Relaxed point defects in Si18C20Al5N4P (Pm)

Each is one defect in a periodic cell, named by the atoms that it adds and removes. Nearby atoms may have rearranged, and its site needn't be the most stable one. Unless it was free, the lattice is the bulk crystal's, which may come from another functional.

One interstitial C atom (Al20C81N16P4Si72, charge -1, atomic moments summing to 0.5 μB), relaxed in r2SCAN:
193
Lattice="10.6781 -6.1667 0.0023 10.6781 6.1667 0.0023 -0.0074 0 15.1273" pbc="T T T"
Si 16.009 0.013 0.004
Si 8.017 1.56 0.002
Si 13.36 1.558 0.006
Si 8.013 4.622 0.008
C 13.393 -1.581 1.832
C 8.045 -4.543 1.856
C 13.381 -4.545 1.855
C 5.371 -3.064 1.886
C 10.712 -3.071 1.872
C 8.048 -1.592 1.863
C 5.262 0.017 1.861
C 10.603 0.012 1.86
C 15.943 0.022 1.866
C 21.276 0.01 1.859
C 8.045 1.621 1.869
C 13.389 1.625 1.868
C 5.367 3.099 1.887
C 10.708 3.093 1.894
C 8.042 4.571 1.873
C 13.383 4.577 1.865
Si 9.78 -4.611 2.441
Si 12.496 -3.048 2.428
Si 9.787 -1.534 2.449
Si 15.122 -1.521 2.447
Si 7.146 -3.068 2.461
Si 4.442 -1.525 2.454
Al 1.781 0.014 2.475
Al 7.124 0.013 2.479
Al 12.47 0.016 2.468
Al 17.805 0.018 2.482
Si 4.438 1.56 2.451
Si 9.783 1.554 2.457
Si 15.125 1.564 2.458
Si 7.14 3.096 2.468
Si 12.485 3.099 2.467
Si 9.78 4.633 2.457
N 12.487 -3.013 4.22
N 9.79 -4.611 4.255
N 7.118 -3.064 4.287
N 4.451 -1.519 4.271
N 9.802 -1.532 4.267
N 15.142 -1.51 4.258
N 4.448 1.563 4.267
N 9.796 1.556 4.274
N 15.141 1.574 4.275
N 7.11 3.098 4.295
N 12.454 3.106 4.292
N 9.788 4.629 4.273
N 1.775 0.02 4.393
N 7.133 0.016 4.389
N 12.484 0.034 4.373
N 17.819 0.021 4.39
Al 11.593 -4.554 4.863
Al 8.908 -3.073 4.941
Al 14.249 -3.046 4.938
Al 11.587 -1.494 4.943
Al 14.256 0.028 4.949
Al 6.23 -1.511 4.953
Al 16.911 -1.505 4.956
Al 3.555 0.026 4.958
Al 8.911 0.009 4.953
Al 19.596 0.007 4.963
Al 6.224 1.542 4.958
Al 11.576 1.548 4.955
Al 16.919 1.547 4.96
Al 8.894 3.091 4.953
Al 14.238 3.109 4.951
Al 11.556 4.653 4.968
C 11.754 -4.175 6.739
C 8.885 -3.073 6.929
C 14.313 -2.994 6.921
C 8.854 3.065 6.95
C 14.211 3.114 6.944
C 6.196 -1.479 6.974
C 16.883 -1.473 6.976
C 11.559 -1.363 6.958
C 19.598 -0.062 6.984
C 3.614 0.035 6.972
C 8.978 0.008 6.975
C 14.328 0.043 6.972
C 6.199 1.504 6.979
C 11.542 1.508 6.977
C 16.9 1.513 6.983
C 11.502 4.552 6.983
Si 10.678 -2.909 7.525
Si 8.049 -4.633 7.591
Si 13.424 -4.508 7.568
Si 16.015 -3.045 7.586
Si 2.644 -1.515 7.59
Si 8.017 -1.536 7.573
Si 13.383 -1.503 7.566
P 5.327 0.016 7.562
P 10.692 0.047 7.563
P 16.031 0.02 7.567
Si 8.006 1.529 7.58
Si 13.36 1.568 7.578
Si 10.63 3.02 7.59
Si 15.983 3.098 7.583
Si 7.973 4.601 7.585
P 10.518 5.849 7.732
C 11.478 -5.121 7.76
C 10.668 -3.053 9.412
C 5.336 -0.004 9.405
C 10.678 -0.003 9.407
C 16.017 0.007 9.412
C 5.327 -3.079 9.471
C 16.019 -3.074 9.474
C 2.641 -1.528 9.481
C 8.005 -1.55 9.462
C 13.356 -1.53 9.462
C 7.998 1.527 9.469
C 18.695 1.524 9.483
C 2.752 1.59 9.462
C 13.343 1.553 9.47
C 10.657 3.03 9.481
C 7.966 4.592 9.477
C 10.539 5.951 9.552
Si 11.562 -4.705 9.792
Si 8.916 -3.09 10.08
Si 14.253 -3.066 10.111
Si 11.576 -1.562 10.071
Si 16.895 -1.556 10.095
Si 6.233 -1.547 10.079
Si 3.542 0.026 10.08
Si 8.886 -0.008 10.083
Si 14.224 0.01 10.084
Si 11.568 1.529 10.093
Si 6.225 1.551 10.081
Si 16.914 1.555 10.085
Si 8.882 3.066 10.103
Si 14.227 3.098 10.1
Si 19.501 -0.055 10.157
Si 11.547 4.542 10.151
C 11.555 -4.65 11.864
C 11.564 -1.537 11.95
C 8.899 -3.084 11.958
C 14.236 -3.069 11.98
C 6.223 -1.53 11.959
C 16.893 -1.53 11.973
C 3.561 0.006 11.962
C 8.901 -0.001 11.964
C 14.242 0.007 11.966
C 19.548 -0.011 12.013
C 6.219 1.537 11.96
C 11.564 1.528 11.97
C 16.899 1.539 11.966
C 8.887 3.079 11.979
C 14.231 3.089 11.977
C 11.562 4.601 12.005
Si 12.437 -3.112 12.549
Si 9.805 -4.63 12.567
Si 7.12 -3.079 12.586
Si 4.443 -1.533 12.598
Si 9.79 -1.546 12.59
Si 15.121 -1.537 12.608
Si 1.763 0.013 12.576
Si 7.118 0.004 12.605
Si 12.457 -0.006 12.605
Si 17.782 0.003 12.632
Si 9.785 1.541 12.603
Si 4.442 1.551 12.596
Si 15.124 1.551 12.603
Si 7.107 3.086 12.597
Si 12.455 3.074 12.618
Si 9.778 4.617 12.618
C 12.448 -3.083 14.443
C 9.79 -4.618 14.458
C 7.114 -3.074 14.462
C 4.448 -1.534 14.473
C 9.788 -1.538 14.467
C 15.13 -1.532 14.476
C 1.775 0.007 14.478
C 7.118 0.008 14.492
C 12.457 0.007 14.488
C 17.787 0.007 14.51
C 9.786 1.549 14.478
C 4.448 1.553 14.472
C 15.127 1.554 14.477
C 7.11 3.09 14.472
C 12.453 3.082 14.484
C 9.782 4.622 14.488
Si 10.664 -6.159 15.116
Si 8.013 -4.605 15.118
Si 13.345 -4.609 15.114
Si 5.343 -3.072 15.108
Si 10.681 -3.08 15.094
Si 16.017 -3.074 15.113
Si 2.669 -1.541 15.121
Si 8.013 -1.544 15.123
Si 13.35 -1.546 15.104
Si 5.325 0.011 15.122
Si 10.666 0.005 15.12
Si 10.68 3.087 15.12

One interstitial Al atom (Al21C80N16P4Si72, charge +3), loosely relaxed in r2SCAN:
193
Lattice="10.6781 -6.1667 0.0023 10.6781 6.1667 0.0023 -0.0074 0 15.1273" pbc="T T T"
Si 8.012 -4.621 0.007
Si 8.034 -1.57 0
Si 13.357 -1.519 0.002
Si 16.014 -0.001 0.004
Si 21.329 -0.001 0.018
Si 13.356 1.517 0.002
Si 8.034 1.569 0.001
Si 8.012 4.62 0.007
Al 3.47 -0.001 1.034
C 13.39 -4.588 1.848
C 5.228 -0.001 1.839
C 13.39 4.587 1.848
C 8.036 -4.562 1.871
C 10.701 -3.09 1.887
C 16.057 -3.056 1.9
C 8.033 -1.608 1.865
C 13.381 -1.624 1.866
C 10.595 -0.001 1.864
C 15.932 0 1.868
C 21.237 0 1.876
C 8.033 1.607 1.865
C 13.381 1.623 1.866
C 10.7 3.089 1.887
C 16.058 3.055 1.9
C 8.035 4.561 1.871
Si 9.756 -4.615 2.474
Si 7.156 -3.093 2.483
Si 12.457 -3.071 2.481
Si 4.501 -1.646 2.541
Si 9.777 -1.539 2.466
Si 15.115 -1.525 2.476
Al 7.144 -0.001 2.492
Al 12.453 -0.001 2.49
Al 17.795 -0.001 2.497
Si 9.777 1.538 2.466
Si 15.115 1.525 2.476
Si 4.501 1.645 2.541
Si 7.156 3.092 2.483
Si 12.457 3.07 2.481
Si 9.756 4.614 2.474
Al 1.627 -0.001 2.618
N 9.79 -4.622 4.281
N 7.11 -3.084 4.298
N 12.451 -3.097 4.286
N 4.453 -1.551 4.294
N 9.787 -1.546 4.273
N 15.126 -1.544 4.28
N 4.452 1.549 4.294
N 9.787 1.544 4.273
N 15.126 1.543 4.28
N 7.11 3.083 4.298
N 12.451 3.096 4.286
N 9.79 4.621 4.281
N 1.782 -0.001 4.441
N 7.115 -0.001 4.381
N 12.469 -0.001 4.389
N 17.805 -0.001 4.397
Al 11.549 -4.625 5.003
Al 8.895 -3.082 4.961
Al 14.228 -3.064 4.975
Al 6.247 -1.534 4.988
Al 11.562 -1.524 4.964
Al 16.907 -1.524 4.972
Al 3.566 -0.001 4.992
Al 8.903 -0.001 4.961
Al 14.241 -0.001 4.971
Al 19.577 -0.001 4.971
Al 6.247 1.532 4.988
Al 11.562 1.522 4.964
Al 16.907 1.523 4.972
Al 8.895 3.081 4.961
Al 14.227 3.062 4.975
Al 11.549 4.623 5.003
C 8.868 -3.084 6.945
C 14.205 -3.084 6.949
C 8.868 3.082 6.945
C 14.206 3.082 6.949
C 11.535 -4.672 6.999
C 6.198 -1.495 6.989
C 11.537 -1.497 6.979
C 16.876 -1.494 6.986
C 3.634 -0.001 6.988
C 8.968 -0.001 6.976
C 14.309 -0.001 6.983
C 19.648 -0.001 6.986
C 6.198 1.493 6.989
C 11.537 1.495 6.979
C 16.876 1.492 6.986
C 11.535 4.671 6.999
Si 8.015 -4.627 7.586
Si 10.634 -3.082 7.594
Si 15.978 -3.081 7.591
Si 2.675 -1.544 7.588
Si 8.017 -1.543 7.585
Si 13.353 -1.539 7.585
P 5.341 -0.001 7.577
P 10.676 -0.001 7.563
P 16.015 -0.001 7.576
Si 2.675 1.542 7.588
Si 8.018 1.541 7.585
Si 13.353 1.537 7.585
Si 10.634 3.08 7.593
Si 15.978 3.079 7.591
Si 8.015 4.624 7.585
P 10.672 6.166 7.58
C 5.335 -0.001 9.415
C 10.671 -0.001 9.399
C 16.011 -0.001 9.416
C 10.671 6.165 9.419
C 10.665 -3.085 9.479
C 16.004 -3.083 9.477
C 8.004 -1.545 9.473
C 13.342 -1.544 9.474
C 2.665 1.542 9.474
C 8.004 1.542 9.473
C 13.342 1.541 9.474
C 18.681 1.541 9.476
C 10.665 3.082 9.479
C 16.004 3.08 9.477
C 8.003 4.623 9.474
C 13.342 4.622 9.477
Si 11.566 -4.619 10.082
Si 8.89 -3.086 10.101
Si 14.232 -3.082 10.095
Si 6.229 -1.555 10.078
Si 11.564 -1.547 10.072
Si 16.907 -1.55 10.087
Si 3.543 -0.001 10.076
Si 8.884 -0.001 10.077
Si 14.22 -0.001 10.089
Si 19.556 -0.001 10.094
Si 11.563 1.544 10.072
Si 16.907 1.548 10.087
Si 6.229 1.553 10.078
Si 8.891 3.084 10.101
Si 14.232 3.08 10.095
Si 11.565 4.616 10.082
C 11.551 -1.524 11.949
C 11.551 1.522 11.948
C 11.56 -4.632 11.972
C 8.89 -3.086 11.979
C 14.228 -3.082 11.98
C 6.222 -1.537 11.966
C 16.897 -1.535 11.968
C 3.563 -0.001 11.965
C 8.907 -0.001 11.956
C 14.237 -0.001 11.973
C 19.577 -0.001 11.976
C 6.222 1.535 11.966
C 16.898 1.533 11.968
C 8.89 3.083 11.979
C 14.228 3.08 11.98
C 11.56 4.63 11.972
Si 12.436 -3.06 12.548
Si 12.436 3.058 12.547
Si 9.778 -4.626 12.601
Si 7.112 -3.091 12.592
Si 4.445 -1.544 12.571
Si 9.78 -1.544 12.593
Si 15.126 -1.539 12.6
Si 1.785 -0.001 12.581
Si 7.136 -0.001 12.566
Si 12.454 -0.001 12.599
Si 17.793 -0.001 12.611
Si 4.445 1.542 12.57
Si 9.78 1.542 12.593
Si 15.126 1.537 12.6
Si 7.111 3.089 12.592
Si 9.778 4.624 12.601
C 12.404 -3.005 14.429
C 12.403 3.003 14.428
C 9.79 -4.624 14.482
C 7.108 -3.083 14.472
C 4.437 -1.534 14.493
C 9.781 -1.541 14.474
C 15.12 -1.546 14.482
C 1.81 -0.001 14.526
C 7.181 -0.001 14.46
C 12.448 -0.001 14.494
C 17.793 -0.001 14.502
C 4.437 1.532 14.493
C 9.781 1.539 14.473
C 15.12 1.544 14.482
C 7.108 3.081 14.472
C 9.79 4.622 14.482
Si 13.279 -4.448 14.995
Si 5.473 -0.001 15.016
Si 13.278 4.447 14.995
Si 10.645 -3.071 15.113
Si 16.03 -3.061 15.125
Si 10.657 -0.001 15.128
Si 10.644 3.069 15.113
Si 16.03 3.059 15.125

One interstitial Al atom (Al21C80N16P4Si72, charge +2, atomic moments summing to 0.3 μB), loosely relaxed in r2SCAN:
193
Lattice="10.6781 -6.1667 0.0023 10.6781 6.1667 0.0023 -0.0074 0 15.1273" pbc="T T T"
Si 8.014 -4.619 0.006
Si 16.01 -0.001 0.002
Si 8.014 4.617 0.005
Al 3.476 0.003 1.074
C 8.036 -4.561 1.872
C 13.39 -4.58 1.858
C 10.703 -3.089 1.888
C 16.06 -3.053 1.895
C 8.036 -1.606 1.866
C 13.381 -1.622 1.867
C 5.243 0.002 1.851
C 10.597 0.001 1.863
C 15.934 0.002 1.869
C 21.238 0.002 1.868
C 8.036 1.609 1.867
C 13.382 1.625 1.866
C 10.704 3.091 1.888
C 16.059 3.057 1.895
C 8.036 4.564 1.871
C 13.39 4.585 1.858
Si 9.758 -4.614 2.469
Si 7.156 -3.091 2.479
Si 12.46 -3.071 2.482
Si 4.506 -1.644 2.542
Si 9.779 -1.539 2.463
Si 15.116 -1.525 2.472
Al 7.146 0.001 2.495
Al 12.455 0.001 2.487
Al 17.795 0.001 2.495
Si 9.779 1.54 2.463
Si 15.116 1.528 2.471
Si 4.506 1.648 2.542
Si 7.157 3.093 2.479
Si 12.46 3.073 2.482
Si 9.759 4.616 2.468
Al 1.624 0.001 2.618
N 9.79 -4.622 4.279
N 7.11 -3.083 4.297
N 12.45 -3.094 4.293
N 4.456 -1.552 4.297
N 9.789 -1.544 4.273
N 15.127 -1.543 4.279
N 9.789 1.545 4.273
N 15.127 1.544 4.278
N 4.455 1.553 4.297
N 7.111 3.083 4.298
N 12.45 3.094 4.292
N 9.791 4.622 4.279
N 1.779 0 4.443
N 7.119 0 4.388
N 12.469 0 4.389
N 17.805 0 4.398
Al 11.549 -4.623 5.003
Al 8.896 -3.082 4.957
Al 14.228 -3.063 4.975
Al 6.248 -1.533 4.989
Al 11.563 -1.522 4.964
Al 16.907 -1.525 4.971
Al 3.567 0 4.984
Al 8.906 0 4.961
Al 14.241 0 4.967
Al 19.577 0 4.969
Al 6.248 1.533 4.988
Al 11.563 1.522 4.965
Al 16.907 1.524 4.97
Al 8.896 3.082 4.957
Al 14.229 3.063 4.975
Al 11.549 4.623 5.002
C 8.868 -3.086 6.941
C 14.205 -3.085 6.949
C 8.868 3.083 6.941
C 14.205 3.081 6.949
C 11.535 -4.673 6.999
C 6.198 -1.495 6.99
C 11.537 -1.497 6.979
C 16.875 -1.496 6.986
C 3.632 -0.001 6.982
C 8.967 -0.002 6.976
C 14.309 -0.002 6.979
C 19.649 -0.002 6.984
C 6.198 1.491 6.99
C 11.537 1.493 6.98
C 16.875 1.492 6.985
C 11.535 4.669 6.998
Si 8.014 -4.628 7.586
Si 10.633 -3.083 7.594
Si 15.977 -3.083 7.594
Si 2.675 -1.544 7.588
Si 8.018 -1.545 7.585
Si 13.353 -1.54 7.586
P 5.338 -0.002 7.578
P 10.674 -0.002 7.566
P 16.015 -0.002 7.576
Si 2.675 1.54 7.589
Si 8.018 1.541 7.585
Si 13.353 1.536 7.586
Si 10.633 3.079 7.594
Si 15.977 3.079 7.594
Si 8.014 4.624 7.586
P 10.672 6.165 7.583
C 5.332 -0.003 9.415
C 10.67 -0.003 9.4
C 16.01 -0.002 9.416
C 10.67 6.164 9.42
C 10.662 -3.084 9.477
C 16.003 -3.085 9.478
C 8.005 -1.547 9.471
C 13.34 -1.544 9.471
C 2.664 1.539 9.473
C 8.004 1.541 9.471
C 13.34 1.538 9.471
C 18.68 1.541 9.475
C 10.662 3.079 9.476
C 16.003 3.08 9.478
C 8.002 4.621 9.473
C 13.342 4.622 9.474
Si 11.566 -4.616 10.085
Si 8.89 -3.087 10.105
Si 14.228 -3.084 10.098
Si 6.23 -1.553 10.082
Si 16.906 -1.551 10.091
Si 11.563 -1.548 10.077
Si 3.54 -0.003 10.084
Si 8.882 -0.002 10.082
Si 14.218 -0.002 10.092
Si 19.554 -0.002 10.097
Si 6.23 1.548 10.082
Si 11.563 1.544 10.077
Si 16.906 1.547 10.09
Si 8.889 3.082 10.104
Si 14.228 3.079 10.097
Si 11.567 4.612 10.084
C 11.559 -4.63 11.968
C 8.89 -3.086 11.981
C 14.223 -3.082 11.977
C 6.224 -1.535 11.963
C 11.55 -1.525 11.95
C 16.896 -1.537 11.97
C 3.561 -0.002 11.969
C 8.906 -0.002 11.958
C 14.235 -0.002 11.974
C 19.576 -0.002 11.977
C 6.224 1.531 11.963
C 11.55 1.522 11.95
C 16.896 1.533 11.97
C 8.89 3.082 11.98
C 14.224 3.078 11.975
C 11.558 4.626 11.966
Si 12.434 -3.064 12.548
Si 12.435 3.06 12.547
Si 9.782 -4.628 12.604
Si 7.107 -3.088 12.594
Si 4.45 -1.552 12.575
Si 9.782 -1.542 12.598
Si 15.123 -1.545 12.603
Si 1.771 -0.001 12.584
Si 7.133 -0.003 12.566
Si 12.449 -0.001 12.602
Si 17.792 -0.002 12.61
Si 4.45 1.548 12.577
Si 9.782 1.539 12.597
Si 15.123 1.541 12.603
Si 7.107 3.085 12.594
Si 9.782 4.625 12.604
C 12.405 -3.015 14.432
C 12.408 3.014 14.43
C 9.785 -4.621 14.483
C 7.113 -3.084 14.474
C 4.445 -1.549 14.48
C 9.781 -1.542 14.476
C 15.117 -1.543 14.483
C 1.79 -0.001 14.512
C 7.174 -0.002 14.465
C 12.449 -0.001 14.497
C 17.792 -0.001 14.502
C 4.445 1.546 14.48
C 9.782 1.54 14.476
C 15.118 1.541 14.483
C 7.112 3.081 14.474
C 9.785 4.619 14.483
Si 13.29 -4.47 14.99
Si 5.45 0 15.009
Si 13.29 4.47 14.995
Si 10.646 -3.071 15.11
Si 16.028 -3.063 15.11
Si 8.026 -1.568 15.126
Si 13.347 -1.523 15.128
Si 10.657 -0.001 15.122
Si 21.321 0 15.127
Si 13.348 1.523 15.126
Si 8.026 1.566 15.127
Si 10.647 3.072 15.109
Si 16.029 3.061 15.109

One interstitial Si atom (Al20C80N16P4Si73, charge +4), loosely relaxed in r2SCAN:
193
Lattice="10.6781 -6.1667 0.0023 10.6781 6.1667 0.0023 -0.0074 0 15.1273" pbc="T T T"
Si 8.015 -4.624 0.004
Si 21.326 -0.001 0.021
Si 8.015 4.623 0.003
Si 3.409 0 1.202
C 2.727 -1.552 1.847
C 5.141 -0.002 1.812
C 2.728 1.552 1.848
C 8.031 -4.562 1.869
C 10.695 -3.094 1.886
C 16.057 -3.051 1.893
C 8.021 -1.607 1.861
C 13.381 -1.637 1.864
C 10.592 -0.001 1.864
C 15.927 0 1.866
C 21.224 -0.001 1.876
C 8.021 1.607 1.861
C 13.381 1.636 1.864
C 10.694 3.093 1.886
C 16.057 3.05 1.893
C 8.031 4.562 1.869
Si 9.745 -4.611 2.479
Si 7.156 -3.096 2.485
Si 12.435 -3.056 2.489
Si 9.77 -1.536 2.466
Si 15.114 -1.521 2.479
Al 7.148 0 2.484
Al 12.449 -0.001 2.489
Al 17.79 0 2.497
Si 9.77 1.534 2.466
Si 15.114 1.52 2.479
Si 7.156 3.095 2.485
Si 12.435 3.056 2.488
Si 9.744 4.61 2.478
Si 4.513 -1.677 2.561
Si 4.512 1.678 2.562
Al 1.565 -0.001 2.668
N 9.789 -4.623 4.281
N 7.107 -3.084 4.296
N 12.449 -3.103 4.282
N 4.452 -1.553 4.297
N 9.781 -1.546 4.27
N 15.125 -1.544 4.278
N 9.781 1.544 4.27
N 15.125 1.543 4.278
N 4.452 1.552 4.297
N 7.108 3.083 4.296
N 12.45 3.102 4.282
N 9.789 4.622 4.281
N 7.099 0 4.365
N 12.468 0 4.385
N 17.803 -0.001 4.394
N 1.779 -0.001 4.461
Al 11.54 -4.62 5.021
Al 8.892 -3.083 4.965
Al 14.226 -3.057 4.984
Al 6.25 -1.538 4.996
Al 11.556 -1.52 4.966
Al 16.907 -1.522 4.975
Al 3.568 -0.001 5.005
Al 8.896 -0.001 4.96
Al 14.239 -0.001 4.975
Al 19.572 -0.001 4.977
Al 6.25 1.537 4.996
Al 11.556 1.518 4.966
Al 16.907 1.521 4.975
Al 8.892 3.081 4.965
Al 14.226 3.056 4.984
Al 11.54 4.618 5.021
C 8.869 -3.086 6.946
C 8.869 3.084 6.946
C 11.536 -4.672 7.006
C 14.205 -3.084 6.95
C 6.2 -1.493 6.99
C 11.537 -1.497 6.978
C 16.876 -1.495 6.985
C 3.634 -0.001 6.991
C 8.964 -0.001 6.973
C 14.31 -0.001 6.983
C 19.651 -0.001 6.987
C 6.2 1.492 6.99
C 11.537 1.496 6.979
C 16.875 1.494 6.985
C 14.205 3.082 6.95
C 11.536 4.67 7.006
Si 8.015 -4.628 7.587
Si 10.635 -3.082 7.597
Si 15.979 -3.081 7.591
Si 2.676 -1.545 7.591
Si 8.02 -1.544 7.586
Si 13.353 -1.538 7.586
P 5.343 -0.001 7.578
P 10.674 -0.001 7.563
P 16.017 -0.001 7.575
Si 2.676 1.543 7.591
Si 8.02 1.542 7.586
Si 13.353 1.536 7.586
Si 10.635 3.079 7.597
Si 15.979 3.079 7.592
Si 8.014 4.626 7.587
P 10.673 6.166 7.586
C 5.341 -0.001 9.413
C 10.672 -0.002 9.4
C 16.012 -0.001 9.414
C 10.673 6.165 9.423
C 8.005 -4.626 9.474
C 10.667 -3.084 9.482
C 16.007 -3.083 9.475
C 8.009 -1.546 9.472
C 13.342 -1.542 9.472
C 2.667 1.542 9.475
C 8.009 1.542 9.472
C 13.342 1.539 9.472
C 10.667 3.081 9.482
C 16.007 3.08 9.475
C 8.005 4.623 9.473
C 13.345 4.622 9.477
Si 11.568 -4.618 10.08
Si 8.893 -3.088 10.101
Si 14.235 -3.079 10.088
Si 6.235 -1.557 10.072
Si 11.566 -1.546 10.074
Si 16.909 -1.549 10.084
Si 3.548 -0.001 10.066
Si 8.885 -0.001 10.079
Si 14.222 -0.001 10.087
Si 19.557 -0.001 10.093
Si 11.566 1.544 10.074
Si 16.909 1.546 10.084
Si 6.235 1.554 10.072
Si 8.893 3.086 10.1
Si 14.235 3.077 10.089
Si 11.568 4.616 10.08
C 11.568 -4.634 11.976
C 8.896 -3.087 11.979
C 14.23 -3.079 11.973
C 6.23 -1.538 11.96
C 11.555 -1.525 11.954
C 16.9 -1.535 11.966
C 3.574 -0.001 11.956
C 8.908 -0.001 11.961
C 14.238 -0.001 11.971
C 19.581 -0.001 11.976
C 6.23 1.536 11.96
C 11.555 1.523 11.954
C 16.9 1.532 11.966
C 8.896 3.085 11.979
C 14.23 3.077 11.973
C 11.567 4.631 11.975
Si 12.442 -3.06 12.549
Si 4.455 -1.552 12.545
Si 4.455 1.549 12.544
Si 12.442 3.058 12.549
Si 9.782 -4.628 12.599
Si 7.117 -3.094 12.585
Si 9.782 -1.545 12.593
Si 15.129 -1.537 12.593
Si 1.799 -0.001 12.558
Si 7.136 -0.001 12.566
Si 12.457 -0.001 12.599
Si 17.796 -0.001 12.606
Si 9.783 1.543 12.593
Si 15.129 1.535 12.594
Si 7.118 3.092 12.585
Si 9.782 4.626 12.599
C 12.416 -3.022 14.439
C 12.416 3.02 14.439
C 9.798 -4.627 14.481
C 7.115 -3.087 14.468
C 4.452 -1.555 14.464
C 9.781 -1.542 14.476
C 15.122 -1.543 14.478
C 1.827 -0.001 14.541
C 7.155 -0.001 14.47
C 12.451 -0.001 14.498
C 17.796 -0.001 14.5
C 9.781 1.54 14.476
C 15.122 1.542 14.478
C 4.453 1.552 14.465
C 7.114 3.085 14.468
C 9.797 4.625 14.481
Si 13.323 -4.477 14.96
Si 5.414 -0.002 14.981
Si 13.322 4.476 14.96
Si 10.649 -3.074 15.11
Si 16.04 -3.05 15.112
Si 8.019 -1.569 15.121
Si 13.353 -1.523 15.124
Si 10.656 -0.001 15.126
Si 16.009 -0.001 15.127
Si 13.353 1.522 15.124
Si 8.019 1.568 15.121
Si 16.04 3.049 15.112
Si 10.649 3.072 15.11
